Relaxed structures: GaAs0.5625P0.4375/In0.5Ga0.5P on GaAs(001)

Each layer is strained to the substrate's lattice, and an alloy is one quasirandom cell.

A superlattice of the two layers (As15Ga36In12P33), relaxed in r2SCAN:
96
Lattice="7.9917 0 0 0 7.9917 0 0 0 33.4014" pbc="T T T"
Ga 7.975 4.024 0.642
Ga 4.013 4.012 0.66
Ga 4.053 7.977 0.67
Ga 7.934 7.962 0.675
As 1.999 4.025 2.044
As 2.003 7.963 2.033
P 5.988 7.979 2.045
As 5.995 4.005 2.061
Ga 5.994 1.948 3.382
Ga 1.998 1.994 3.416
Ga 5.957 6.04 3.422
Ga 2.043 5.998 3.483
As 4.013 1.99 4.805
As 7.975 1.989 4.809
P 4.023 6.003 4.801
As 7.973 6.003 4.818
Ga 7.944 0 6.221
Ga 4.05 4.049 6.158
Ga 7.937 3.996 6.211
Ga 4.043 7.94 6.171
As 2.013 4.012 7.547
P 5.978 4.009 7.548
As 2.011 7.977 7.546
P 5.98 7.98 7.547
Ga 5.946 1.997 8.844
Ga 2.051 1.991 8.924
Ga 5.992 5.996 8.886
Ga 1.999 6.003 8.972
P 4.022 1.984 10.233
As 7.971 1.993 10.246
P 4.018 6.008 10.236
P 7.969 6.002 10.247
Ga 4.009 3.996 11.507
Ga 4.047 0 11.576
Ga 7.982 4.049 11.592
Ga 7.938 7.942 11.622
As 2.035 4.005 12.942
As 5.959 4.009 12.951
As 2.013 7.986 12.964
P 5.976 7.978 12.969
Ga 5.976 1.962 14.294
Ga 5.922 6.03 14.337
Ga 2.016 2.008 14.358
Ga 2.072 5.988 14.37
As 7.964 2.068 15.696
As 7.983 5.932 15.655
P 4.006 6.008 15.747
As 4.024 1.982 15.766
Ga 7.958 4.024 17.14
Ga 4.017 4.053 17.106
Ga 4.011 7.931 17.152
In 7.973 7.974 17.226
P 2.002 4.007 18.382
P 5.976 4.086 18.481
P 2.127 7.986 18.543
P 5.861 7.89 18.619
In 5.943 2.034 19.986
In 2.055 2.052 19.983
In 2.032 5.945 19.999
Ga 5.946 5.946 19.96
P 7.868 5.985 21.323
P 0.004 1.993 21.436
P 4.11 5.878 21.453
P 3.999 2.111 21.584
Ga 4.039 4.035 22.927
In 7.954 4.026 22.911
In 7.946 7.948 22.911
In 4.032 7.952 22.921
P 2.105 4.103 24.274
P 5.889 3.998 24.391
P 1.992 7.878 24.393
P 5.991 0.004 24.51
In 2.034 2.032 25.741
Ga 2.038 5.95 25.732
Ga 5.962 5.959 25.744
Ga 5.953 2.039 25.759
P 0.004 5.877 26.985
P 7.884 2.119 27.097
P 4.001 5.984 27.107
P 4.103 1.999 27.219
In 7.957 7.957 28.423
Ga 4.026 4.028 28.48
Ga 7.956 4.039 28.459
Ga 4.041 7.951 28.474
P 1.99 3.999 29.724
P 2.091 0.002 29.776
P 5.996 4.112 29.837
P 5.912 7.878 29.909
In 2.009 2.009 31.281
In 5.986 2.018 31.273
In 2.013 5.988 31.279
Ga 5.976 5.977 31.306
P 4.088 5.985 32.736
P 7.898 6.001 32.703
P 4.003 2.004 32.815
P 7.988 1.99 32.805
